Relaxed point defects in Hf2TiN2 (C2/m)

Each is one defect in a periodic cell, named by the atoms that it adds and removes. Nearby atoms may have rearranged, and its site needn't be the most stable one. Unless it was free, the lattice is the bulk crystal's, which may come from another functional.

One Hf vacancy (Hf23N24Ti12), relaxed in r2SCAN:
59
Lattice="-2.5321 6.9264 -5.6056 -2.5321 -6.9264 -5.6056 -10.0455 0 0.0346" pbc="T T T"
N -13.611 0 -10.71
Hf -8.606 0 -10.62
N -10.656 0 -9.799
Hf -5.553 0 -9.754
Ti -7.519 -2.289 -8.962
Ti -7.519 2.289 -8.962
Ti -12.558 0 -8.929
Ti -10.041 0 -7.851
Ti -5.042 -2.248 -7.808
Ti -5.042 2.248 -7.808
Hf -7.084 -4.613 -7.096
Hf -7.084 4.613 -7.096
N -12.019 -4.595 -6.974
N -6.959 -2.279 -6.98
Hf -12.144 -2.24 -7.038
N -11.91 0 -7.041
Hf -7.058 0 -7.043
Hf -12.144 2.24 -7.038
N -6.959 2.279 -6.98
N -12.019 4.595 -6.974
Hf -4.022 -4.626 -6.178
Hf -9.037 -2.298 -6.15
Hf -9.037 2.298 -6.15
Hf -4.022 4.626 -6.178
N -9.05 -4.615 -6.057
N -4.04 -2.397 -6.071
N -9.033 0 -6.058
N -4.04 2.397 -6.071
N -9.05 4.615 -6.057
N -6.059 -4.61 -5.125
N -11.09 -2.293 -5.103
N -6.136 0 -5.075
N -11.09 2.293 -5.103
N -6.059 4.61 -5.125
Hf -11.098 -4.614 -4.986
Hf -6.051 -2.289 -4.999
Hf -11.143 0 -5.021
Hf -6.051 2.289 -4.999
Hf -11.098 4.614 -4.986
N -3.099 -4.615 -4.188
N -8.127 -2.306 -4.171
N -8.127 2.306 -4.171
N -3.099 4.615 -4.188
Hf -8.024 -4.615 -4.095
Hf -3.012 -2.289 -4.133
Hf -8.063 0 -4.055
N -3.049 0 -4.133
Hf -3.012 2.289 -4.133
Hf -8.024 4.615 -4.095
Ti -4.949 0 -3.458
Ti -10.04 -2.317 -3.334
Ti -10.04 2.317 -3.334
Ti -7.591 -2.324 -2.198
Ti -2.549 0 -2.2
Ti -7.591 2.324 -2.198
Hf -9.567 0 -1.458
N -4.467 0 -1.421
Hf -6.513 0 -0.586
N -1.497 0 -0.473

One Ti vacancy (Hf24N24Ti11), relaxed in r2SCAN:
59
Lattice="-2.5321 6.9264 -5.6056 -2.5321 -6.9264 -5.6056 -10.0455 0 0.0346" pbc="T T T"
N -13.635 0 -10.74
Hf -8.546 0 -10.619
N -10.574 0 -9.799
Hf -5.499 0 -9.712
Ti -7.526 -2.323 -8.978
Ti -7.526 2.323 -8.978
Ti -5.117 -2.349 -7.81
Ti -10.244 0 -7.84
Ti -5.117 2.349 -7.81
Hf -7.089 -4.631 -7.079
Hf -7.109 0 -7.097
Hf -7.089 4.631 -7.079
N -12.004 -4.612 -6.977
Hf -12.107 -2.253 -7.042
N -7.006 -2.311 -6.993
Hf -12.107 2.253 -7.042
N -7.006 2.311 -6.993
N -12.004 4.612 -6.977
N -12.039 0 -6.934
Hf -4.017 -4.618 -6.181
Hf -9.057 -2.306 -6.168
Hf -4.014 0 -6.172
Hf -9.057 2.306 -6.168
Hf -4.017 4.618 -6.181
N -4.036 -2.294 -6.084
N -9.084 0 -6.077
N -4.036 2.294 -6.084
N -9.057 -4.646 -6.026
N -9.057 4.646 -6.026
N -6.061 -4.615 -5.112
N -11.089 -2.328 -5.106
N -6.085 0 -5.128
N -11.089 2.328 -5.106
N -6.061 4.615 -5.112
Hf -11.108 -4.692 -5.012
Hf -6.071 -2.29 -5.006
Hf -6.071 2.29 -5.006
Hf -11.108 4.692 -5.012
Hf -11.076 0 -4.92
N -3.087 -4.622 -4.187
N -8.131 -2.33 -4.182
N -3.104 0 -4.194
N -8.131 2.33 -4.182
N -3.087 4.622 -4.187
Hf -7.993 -4.651 -4.082
Hf -3.013 -2.303 -4.108
Hf -8.051 0 -4.092
Hf -3.013 2.303 -4.108
Hf -7.993 4.651 -4.082
Ti -5.018 0 -3.351
Ti -10.032 -2.371 -3.342
Ti -10.032 2.371 -3.342
Ti -7.576 -2.306 -2.214
Ti -2.571 0 -2.216
Ti -7.576 2.306 -2.214
Hf -9.613 0 -1.521
N -4.471 0 -1.373
Hf -6.525 0 -0.484
N -1.472 0 -0.471

One N vacancy (Hf24N23Ti12, net moment 1 μB), relaxed in r2SCAN:
59
Lattice="-2.5321 6.9264 -5.6056 -2.5321 -6.9264 -5.6056 -10.0455 0 0.0346" pbc="T T T"
N -13.605 0 -10.647
Hf -8.575 0 -10.646
N -10.62 0 -9.801
Hf -5.533 0 -9.706
Ti -7.54 -2.301 -8.967
Ti -7.54 2.301 -8.967
Ti -12.501 0 -8.858
Ti -9.986 0 -7.882
Ti -5.083 -2.311 -7.823
Ti -5.083 2.311 -7.823
Hf -7.085 -4.621 -7.087
Hf -12.126 -2.346 -7.076
Hf -7.086 0 -7.095
Hf -12.126 2.346 -7.076
Hf -7.085 4.621 -7.087
N -12.01 -4.626 -6.975
N -6.989 -2.315 -6.995
N -6.989 2.315 -6.995
N -12.01 4.626 -6.975
Hf -4.022 -4.623 -6.179
Hf -9.056 -2.305 -6.165
Hf -4.081 0 -6.177
Hf -9.056 2.305 -6.165
Hf -4.022 4.623 -6.179
N -9.046 -4.617 -6.056
N -4.044 -2.334 -6.07
N -9.053 0 -6.06
N -4.044 2.334 -6.07
N -9.046 4.617 -6.056
N -6.066 -4.618 -5.122
N -11.084 -2.325 -5.11
N -6.072 0 -5.12
N -11.084 2.325 -5.11
N -6.066 4.618 -5.122
Hf -11.085 -4.626 -4.99
Hf -6.065 -2.309 -5.01
Hf -11.087 0 -4.974
Hf -6.065 2.309 -5.01
Hf -11.085 4.626 -4.99
N -3.098 -4.619 -4.195
N -8.124 -2.314 -4.181
N -3.108 0 -4.218
N -8.124 2.314 -4.181
N -3.098 4.619 -4.195
Hf -8.027 -4.623 -4.083
Hf -3.005 -2.298 -4.124
Hf -8.043 0 -4.105
Hf -3.005 2.298 -4.124
Hf -8.027 4.623 -4.083
Ti -10.036 -2.294 -3.35
Ti -4.998 0 -3.365
Ti -10.036 2.294 -3.35
Ti -7.579 -2.304 -2.207
Ti -2.545 0 -2.243
Ti -7.579 2.304 -2.207
Hf -9.559 0 -1.448
N -4.46 0 -1.394
Hf -6.51 0 -0.531
N -1.483 0 -0.473
